Relaxed structures: amorphous Sn58Ga22Al20 oxide

A learned potential made each cell by melting and quenching, and DFT then relaxed it at 0 K.

A cell of the glass, with its volume free (Al8Ga8O66Sn21), relaxed in r2SCAN+rVV10:
103
Lattice="10.7313 0 0 0 10.7313 0 0 0 10.7313" pbc="T T T"
O 10.625 0.984 0.092
O 0.635 6.151 0.106
O 5.96 3.171 0.16
O 5.406 10.712 0.24
Ga 1.336 2.337 0.293
O 8.628 5.282 0.503
Sn 5.153 7.283 0.527
Sn 9.551 7.047 0.671
O 2.198 9.757 0.746
Sn 4.363 4.27 0.789
Sn 6.663 1.348 0.911
O 8.995 9.178 0.98
Sn 3.674 0.394 1.136
Sn 0.161 10.004 1.119
Ga 9.354 3.862 1.326
O 0.389 3.446 1.542
O 3.089 7.045 1.483
O 8.2 2.408 1.703
O 5.597 5.753 1.702
O 0.372 7.913 1.839
O 2.062 1.602 1.965
O 4.928 1.843 2.073
O 5.787 8.465 2.134
O 8.217 7.233 2.425
Ga 7.709 9.102 2.351
O 3.404 4.03 2.51
O 7.127 0.131 2.655
Al 1.647 3.317 2.945
O 3.606 10.266 3.015
O 0.327 10.374 3.049
O 8.801 4.53 3.118
Sn 1.632 7.005 3.062
Sn 6.913 5.905 3.197
O 6.312 3.996 3.365
O 1.305 5.106 3.362
Ga 7.791 2.913 3.518
Sn 4.568 2.916 3.779
Sn 4.549 8.575 3.753
Sn 1.912 0.467 3.853
Ga 10.338 4.859 4.093
O 0.232 3.041 4.181
O 2.687 2.312 4.29
O 2.803 7.85 4.341
O 8.22 9.236 4.319
O 5.374 6.781 4.364
O 10.567 6.878 4.506
O 8.659 1.689 4.584
O 6.082 1.912 4.714
Sn 7.214 0.219 4.776
Ga 8.916 7.686 4.993
O 7.697 6.275 5.06
O 5.509 9.783 5.114
Al 10.157 2.113 5.438
O 0.475 0.729 5.463
O 4.555 4.093 5.455
O 2.673 10.241 5.487
O 9.838 4.816 5.835
O 7.086 3.971 6.312
Sn 5.982 5.933 6.253
O 1.771 6.01 6.253
Ga 3.108 4.668 6.414
Al 0.022 6.238 6.436
Al 6.043 2.506 6.54
O 4.433 1.653 6.642
Sn 4.304 10.404 6.659
O 7.12 0.925 6.81
O 9.453 7.48 6.784
Sn 1.268 10.474 6.959
O 9.722 2.47 7.14
O 4.149 6.041 7.097
Al 2.664 7.24 7.252
O 6.224 7.649 7.32
O 1.067 8.494 7.277
O 3.753 8.592 7.343
Sn 8.804 4.308 7.483
O 2.422 3.673 7.811
O 2.748 0.403 8.049
O 10.367 0.004 8.124
O 10.494 5.413 8.074
O 7.322 5.601 8.242
O 8.087 9.224 8.152
O 5.474 3.111 8.254
O 5.479 10.167 8.294
Al 7.15 10.682 8.331
Sn 10.013 8.702 8.394
Sn 3.632 2.214 8.488
Al 7.518 7.431 8.568
Al 5.078 8.43 8.582
O 2.211 6.639 8.877
Sn 9.607 1.706 9.134
O 8.298 3.366 9.195
Sn 1.242 4.892 9.321
Ga 6.502 4.249 9.42
O 0.383 3.04 9.524
O 9.049 7.3 9.477
O 7.82 0.824 9.74
O 6.387 7.939 9.844
O 5.047 5.475 10.022
O 3.941 8.277 10.004
O 0.382 8.835 10.07
O 3.081 1.644 10.327
O 2.578 4.058 10.602
Sn 2.042 7.789 10.6

A cell of the glass, with its volume free (Al6Ga8O63Sn21), relaxed in r2SCAN+rVV10:
98
Lattice="10.5487 0 0 0 10.5487 0 0 0 10.5487" pbc="T T T"
O 9.722 8.699 0.048
O 5.657 5.228 0.06
O 4.397 7.68 0.182
Sn 7.745 4.962 0.391
O 1.47 0.38 0.521
Ga 8.255 9.639 0.647
O 1.496 3.133 0.677
O 10.314 5.673 0.661
O 4.514 3.086 0.841
O 2.684 5.573 0.832
Sn 3.038 1.77 0.869
O 1.752 8.041 0.892
O 6.377 9.474 0.874
Sn 10.252 2.279 1.191
O 9.264 0.59 1.272
O 8.858 3.657 1.622
Sn 4.382 4.944 1.705
Al 1.697 9.578 1.727
Sn 1.192 6.404 1.933
Sn 4.956 8.508 1.856
O 7.785 5.916 2.227
O 3.344 9.555 2.373
O 8.491 9.119 2.537
O 4.996 6.661 2.671
O 2.718 1.466 2.832
O 5.997 4.196 2.844
Al 9.505 0.026 2.928
O 0.756 4.543 2.984
Sn 9.319 4.949 3.143
O 10.115 6.89 3.148
O 10.356 1.761 3.169
O 0.636 9.815 3.161
O 3.486 4.231 3.49
Ga 6.419 5.902 3.639
Ga 4.127 0.122 3.707
O 5.36 1.415 3.672
O 5.498 9.254 3.678
O 2.104 6.827 3.853
O 8.228 0.484 4.143
Sn 7.425 9.111 4.211
Sn 1.344 1.173 4.307
Sn 5.066 3.208 4.355
O 8.715 3.808 4.634
Sn 1.922 4.829 4.639
O 7.344 7.106 4.647
Sn 0.467 7.663 4.801
O 2.787 10.517 5.022
O 9.332 8.659 5.223
O 1.563 2.915 5.335
O 5.699 5.051 5.3
Sn 8.686 1.939 5.435
O 10.435 0.836 5.706
O 6.674 2.541 5.749
O 0.357 5.749 5.682
O 4.147 2.439 6.069
O 7.113 9.027 6.207
O 3.001 4.893 6.344
O 4.098 7.964 6.401
O 1.068 8.819 6.365
Al 7.827 7.322 6.482
Ga 7.122 4.274 6.551
O 8.34 5.639 6.557
O 4.835 10.313 6.718
Ga 5.533 1.432 6.808
Sn 4.546 5.979 6.917
Sn 2.894 9.591 6.859
Sn 9.713 9.788 6.913
O 8.186 0.689 7.062
Ga 9.935 4.783 7.068
Al 5.633 8.761 7.102
Sn 2.536 2.881 7.199
O 8.778 3.177 7.182
O 6.266 7.009 7.448
O 9.099 7.979 7.707
O 2.278 0.869 7.759
O 0.904 3.849 7.837
O 5.688 4.402 7.754
O 10.253 0.158 8.599
O 5.738 1.629 8.612
Sn 8.553 1.771 8.815
O 4.062 6.501 8.775
O 2.434 8.989 8.83
O 9.578 5.217 8.891
O 5.723 8.926 8.854
O 3.281 3.333 9.015
O 1.273 6.52 9.232
Ga 1.415 10.513 9.231
Sn 5.273 3.438 9.467
Sn 9.671 7.133 9.49
Al 5.705 7.165 9.47
O 7.64 0.304 9.802
O 10.05 2.648 9.794
O 7.335 3.317 9.807
Sn 0.887 4.544 9.75
Al 2.784 7.4 9.823
Ga 5.771 10.513 9.831
O 7.56 6.753 9.969
O 4.127 0.42 10.532

A cell of the glass, with its volume free (Al8Ga8O66Sn21), relaxed in r2SCAN+rVV10:
103
Lattice="10.7269 0 0 0 10.7269 0 0 0 10.7269" pbc="T T T"
O 5.208 3.702 0.086
O 10.401 5.14 0.166
O 8.947 1.144 0.32
Al 3.644 2.979 0.442
O 0.419 7.955 0.359
Al 2.214 7.565 0.757
O 8.066 4.267 0.954
Sn 2.212 10.517 1.013
Sn 7.079 10.704 1.035
O 5.641 6.034 1.194
Sn 9.704 8.805 1.436
Ga 6.436 3.436 1.463
O 8.363 7.213 1.514
Sn 1.072 4.568 1.556
O 2.595 6.048 1.66
O 0.362 10.567 1.822
O 7.147 1.79 1.992
Ga 9.081 2.082 2.005
O 0.056 2.833 1.973
O 2.5 8.721 2.11
O 5.665 9.514 2.083
O 3.716 3.238 2.19
Ga 8.796 5.468 2.244
O 8.198 9.72 2.437
O 3.367 0.454 2.589
Sn 4.375 5.499 2.631
O 10.553 5.821 2.725
Sn 6.834 7.894 2.731
O 5.96 4.073 3.148
O 4.907 7.392 3.319
O 10.567 8.54 3.287
O 8.875 3.724 3.436
Sn 3.963 9.242 3.362
O 1.667 4.012 3.501
O 9.421 1.145 3.74
O 7.658 6.062 3.659
Sn 3.058 2.21 3.796
Sn 0.365 10.418 3.894
Al 0.282 6.977 3.998
O 1.249 1.458 4.232
Sn 10.669 3.062 4.265
Ga 7.315 4.121 4.434
O 3.888 5.211 4.486
O 1.794 6.673 4.629
O 7.254 8.258 4.685
O 2.232 9.673 4.659
O 4.179 1.175 5.215
Al 2.111 5.03 5.202
O 4.807 9.293 5.24
Al 8.077 6.781 5.341
O 9.83 7.091 5.329
O 7.267 2.651 5.647
O 2.8 3.24 5.561
O 9.986 10.181 5.624
Sn 8.504 1.026 5.737
O 0.423 4.428 5.728
O 7.797 5.168 5.985
O 9.997 2.287 6.077
Ga 4.525 5.9 6.058
Al 6.394 8.859 6.124
O 6.934 10.624 6.199
Sn 3.353 10.157 6.282
O 5.38 4.331 6.553
Sn 4.328 2.62 6.699
O 5.586 7.208 6.705
Sn 9.967 8.539 6.721
O 2.871 5.591 6.833
O 8.052 7.878 6.967
Ga 10.588 3.609 7.372
Sn 7.19 3.889 7.443
O 1.697 10.464 7.459
O 4.083 0.66 7.793
O 3.537 8.555 7.752
O 0.579 7.696 7.9
O 8.283 1.123 8.035
O 5.909 2.395 7.994
O 6.14 9.208 8.051
Sn 6.323 0.486 8.272
O 3.1 3.054 8.31
O 8.999 3.785 8.348
O 0.673 4.949 8.426
Al 4.985 7.646 8.363
O 9.461 9.524 8.429
O 0.358 2.069 8.598
Sn 2.198 1.297 8.784
Sn 2.62 5.035 8.759
Sn 1.882 8.837 8.837
O 4.374 5.965 9.041
Sn 7.866 8.197 9.052
O 6.949 4.863 9.211
Sn 9.766 0.64 9.305
O 9.047 6.617 9.326
Ga 0.149 6.452 9.557
O 6.188 7.353 9.69
O 2.035 6.798 9.78
Ga 8.711 4.796 9.943
O 0.971 10.573 9.889
O 5.991 0.458 10.217
Al 5.678 5.589 10.199
O 2.976 9.045 10.501
O 8.297 9.378 10.627
O 3.003 1.376 10.666
O 2.327 4.036 10.661

A cell of the glass, with its volume free (Al7Ga7O63Sn21), relaxed in r2SCAN+rVV10:
98
Lattice="10.5889 0 0 0 10.5889 0 0 0 10.5889" pbc="T T T"
O 0.43 6.743 0.118
O 8.08 7.168 0.072
O 5.791 5.588 0.626
Sn 6.763 10.082 0.561
O 2.854 7.908 0.697
Sn 2.598 10.01 0.691
Sn 9.74 8.164 0.765
O 1.654 1.372 0.94
O 8.474 4.471 1
O 9.398 1.987 1.129
Ga 4.734 7.361 1.077
O 0.637 9.53 1.133
O 0.87 4.334 1.241
Sn 1.922 6.085 1.288
O 8.706 9.836 1.271
Al 7.737 6.053 1.426
O 6.079 8.502 1.535
O 6.363 2.873 1.602
Ga 10.174 0.402 1.676
O 3.45 3.135 1.762
Sn 5.112 4.342 2.125
O 6.409 0.412 2.288
Sn 9.824 3.588 2.259
O 3.752 5.844 2.296
O 9.237 6.938 2.33
O 3.475 0.034 2.425
Sn 2.441 1.71 2.855
O 6.727 5.801 2.86
O 4.183 8.157 3.04
Al 6.554 1.997 3.222
O 1.413 6.691 3.171
O 0.554 0.474 3.3
O 0.912 3.046 3.353
Sn 5.256 9.786 3.48
O 8.232 2.534 3.661
O 5.466 3.489 3.901
O 9.512 4.74 3.872
Sn 3.333 6.761 4.103
Sn 10.201 6.616 4.222
Al 6.712 6.823 4.262
O 6.738 8.612 4.319
O 5.785 0.974 4.467
O 10.045 8.624 4.657
O 2.891 1.968 4.77
Ga 8.43 3.722 5.032
O 3.07 4.848 4.975
O 5.189 6.32 4.992
Sn 10.512 0.056 5.12
O 8.303 6.825 5.092
Sn 1.454 3.473 5.21
Al 8.298 8.677 5.227
O 3.965 9.956 5.155
O 8.52 10.547 5.339
Sn 4.98 4.42 5.694
O 0.719 5.441 5.708
O 2.511 7.493 5.744
Ga 4.531 1.09 5.78
O 0.194 1.91 5.863
O 6.973 4.323 6.059
Ga 2.86 9.223 6.393
O 1.067 9.826 6.633
O 4.623 2.752 6.675
O 9.318 3.808 6.66
Ga 2.309 5.88 6.766
Al 7.888 0.002 7.043
O 8.072 8.795 7.012
O 6.185 0.391 7.12
O 1.899 3.381 7.145
O 4.043 5.276 7.426
O 3.518 0.657 7.472
O 9.328 0.66 7.835
Al 3.256 2.407 7.784
O 3.88 8.648 7.819
Sn 10.432 2.604 7.891
Sn 7.856 4.616 7.905
O 6.633 6.228 8.183
O 9.257 6.112 8.304
O 1.773 6.739 8.346
Sn 0.33 10.141 8.531
Sn 5.011 10.195 8.509
Sn 7.925 7.699 8.69
O 1.041 1.377 8.914
O 8.783 3.165 9.015
Ga 0.305 5.812 9.105
O 6.36 3.853 9.181
O 0.665 4.015 9.237
Al 2.951 7.852 9.195
Sn 4.921 5.301 9.283
O 9.68 8.775 9.32
O 6.647 9.164 9.285
O 3.648 2.811 9.403
O 1.97 9.378 9.403
O 4.534 7.207 9.728
O 6.992 1.053 9.969
O 3.006 5.133 10.41
O 4.449 10.281 10.418
Sn 7.582 2.816 10.582
Sn 2.138 3.233 10.579

A cell of the glass, with its volume free (Al7Ga9O66Sn21), relaxed in r2SCAN+rVV10:
103
Lattice="10.8685 0 0 0 10.8685 0 0 0 10.8685" pbc="T T T"
Sn 3.596 7.77 0.006
Ga 2.355 0.045 0.064
O 5.498 3.602 0.111
Al 2.392 3.03 0.176
O 8.676 2.397 0.297
O 3.852 9.868 0.408
O 6.423 1.203 0.522
O 10.791 6.781 0.504
O 8.275 7.652 0.499
Al 5.434 5.464 0.603
Al 9.879 8.418 0.617
O 3.202 1.573 0.756
O 5.395 7.329 0.842
O 9.342 10.248 0.853
Ga 10.363 2.731 0.99
O 7.314 5.053 1.139
O 2.038 4.295 1.311
O 2.324 7.411 1.44
Sn 7 3.04 1.482
Ga 6.787 8.347 1.463
O 1.404 10.248 1.455
Sn 4.828 0.528 1.584
O 10.224 4.316 1.852
Ga 0.484 5.802 1.987
O 5.702 9.664 2.23
O 4.833 5.094 2.326
O 10.722 8.603 2.31
Al 1.732 8.736 2.339
O 10.855 1.68 2.351
Sn 10.509 10.687 2.519
O 5.537 2.197 2.678
Sn 3.133 4.489 2.977
O 7.473 7.652 3.021
O 8.184 2.831 3.066
O 9.823 6.311 3.182
O 3.989 0.325 3.443
Sn 9.034 4.526 3.589
O 1.612 5.74 3.63
O 2.833 8.873 3.743
O 2.156 2.989 3.845
Al 4.721 9.55 3.775
Ga 9.209 7.973 3.875
O 9.078 9.987 3.866
O 7.21 5.073 4.301
O 0.742 10.581 4.419
Ga 6.599 6.879 4.511
Sn 5.326 1.524 4.591
O 6.145 10.619 4.619
O 5.333 8.29 4.848
O 4.511 3.496 4.928
O 0.013 7.849 4.922
O 9.933 4.722 5.428
Sn 1.621 8.985 5.389
Sn 0.673 5.971 5.545
O 8.028 7.849 5.462
Sn 9.905 10.653 5.572
Sn 2.608 2.862 5.72
O 6.867 2.291 5.911
Sn 6.213 4.186 5.87
O 5.545 6.064 5.95
O 3.82 1.293 6.046
O 9.839 1.695 5.966
Sn 6.727 9.314 6.047
O 2.144 7.205 6.264
O 1.632 4.312 6.667
O 8.218 10.539 6.731
O 2.932 9.42 6.893
O 0.233 9.774 6.933
O 5.437 10.457 7.204
Sn 8.404 1.696 7.326
O 1.732 1.771 7.335
O 7.509 5.005 7.256
O 10.617 6.353 7.378
Ga 9.272 5.096 7.517
Sn 3.211 0.322 7.712
O 5.221 3.906 7.766
Al 3.009 7.773 7.77
O 6.591 8.158 7.825
O 3.933 6.241 7.923
Sn 5.97 6.232 7.945
O 9.679 3.318 8.058
Sn 0.756 3.153 8.43
Ga 10.858 10.128 8.73
O 9.56 0.592 8.938
O 7.122 1.671 8.867
Sn 5.746 9.696 8.964
Ga 3.091 5.115 9.082
O 4.171 8.538 9.061
O 4.448 0.779 9.223
O 1.99 7.525 9.235
O 1.742 10.723 9.213
Sn 5.311 2.626 9.267
O 1.226 4.921 9.285
O 3.198 3.259 9.437
O 9.223 5.722 9.424
Sn 0.158 6.71 9.366
O 10.369 8.67 9.73
O 6.458 5.911 9.82
O 0.774 2.478 10.421
O 7.056 9.752 10.354
Sn 8.188 0.559 10.477
O 3.841 5.767 10.603
Al 8.023 6.031 10.672

A cell of the glass, with its volume free (Al8Ga8O66Sn21), relaxed in r2SCAN+rVV10:
103
Lattice="10.7372 0 0 0 10.7372 0 0 0 10.7372" pbc="T T T"
O 5.552 0.989 0.03
O 4.814 5.265 0.024
O 8.207 0.814 0.064
O 3.512 2.631 0.223
O 1.448 10.066 0.207
Ga 6.222 9.98 0.265
O 4.362 9.224 0.389
O 0.294 2.23 0.488
Al 1.153 5.962 0.502
Sn 4.859 7.199 0.565
Sn 10.029 0.508 0.735
Ga 3.267 4.476 0.781
O 6.7 8.153 0.77
O 2.881 6.656 1.087
Al 0.673 8.456 1.116
O 6.932 2.887 1.246
Al 2.965 9.946 1.192
O 9.804 9.305 1.447
Sn 5.038 2.156 1.62
O 1.536 4.403 1.592
Sn 7.729 4.635 1.887
O 3.458 0.663 2.019
O 0.5 6.892 2.023
O 8.538 6.544 2.139
O 6.995 10.316 2.103
O 4.386 3.927 2.244
Sn 8.024 8.459 2.179
Ga 0.523 2.993 2.257
O 2.087 8.886 2.28
O 9.582 4.066 2.427
O 10.498 1.165 2.646
O 4.867 7.035 2.656
Ga 10.144 5.814 3.037
Ga 2.838 7.282 2.973
O 5.36 1.65 3.533
O 1.858 2.514 3.726
O 6.816 4.743 3.71
Sn 4.85 5.234 3.712
O 2.87 5.574 3.684
Sn 6.63 0.068 4.027
Sn 3.309 0.899 4
O 7.715 8.928 4.135
O 0.507 4.824 4.256
Al 2.182 4.156 4.483
O 4.649 10.075 4.494
Sn 10.47 0.647 4.567
O 9.232 6.341 4.628
O 8.486 1.176 4.691
O 10.385 9.393 4.847
O 1.718 10.66 4.784
O 2.781 7.739 4.911
O 3.918 3.822 4.988
O 5.379 6.129 5.469
Sn 8.959 8.179 5.584
Sn 1.455 8.874 5.913
O 6.46 0.528 5.953
O 3.566 1.402 5.982
Sn 7.108 5.108 6.033
Sn 10.39 5.222 6.014
O 8.781 3.943 6.064
O 6.28 3.224 6.233
Ga 7.755 2.004 6.283
Al 4.567 2.918 6.288
O 1.602 4.043 6.288
O 0.014 1.435 6.365
O 0.003 7.368 6.358
O 7.784 6.934 6.596
Sn 4.786 10.293 6.578
Sn 4.025 7.184 6.669
O 5.615 8.469 6.957
O 3.183 9.165 6.994
Sn 1.703 2.032 7.145
O 8.468 9.37 7.181
O 2.18 6.728 7.505
O 3.52 3.029 7.782
O 4.394 5.423 7.838
O 0.764 9.17 7.886
O 10.489 5.506 8.026
O 7.945 1.517 8.069
Sn 2.411 4.844 8.116
O 7.183 5.123 8.145
O 5.104 0.52 8.233
Sn 7.157 8.022 8.263
Ga 0.183 7.429 8.432
O 2.302 0.768 8.64
O 1.068 3.215 8.622
Ga 8.585 10.611 8.589
O 8.978 7.413 9.084
Al 5.697 5.17 9.2
Al 1.158 10.281 9.174
Sn 4.169 1.789 9.314
O 5.716 3.239 9.259
O 5.74 7.068 9.34
Sn 8.839 5.422 9.372
O 7.148 9.691 9.389
O 10.232 0.053 9.463
O 9.075 3.363 9.498
Sn 7.387 2.406 9.936
Al 0.051 3.471 10.01
O 2.189 5.055 10.021
O 0.764 7.542 10.274
O 10.402 5.099 10.649
O 7.381 5.173 10.724
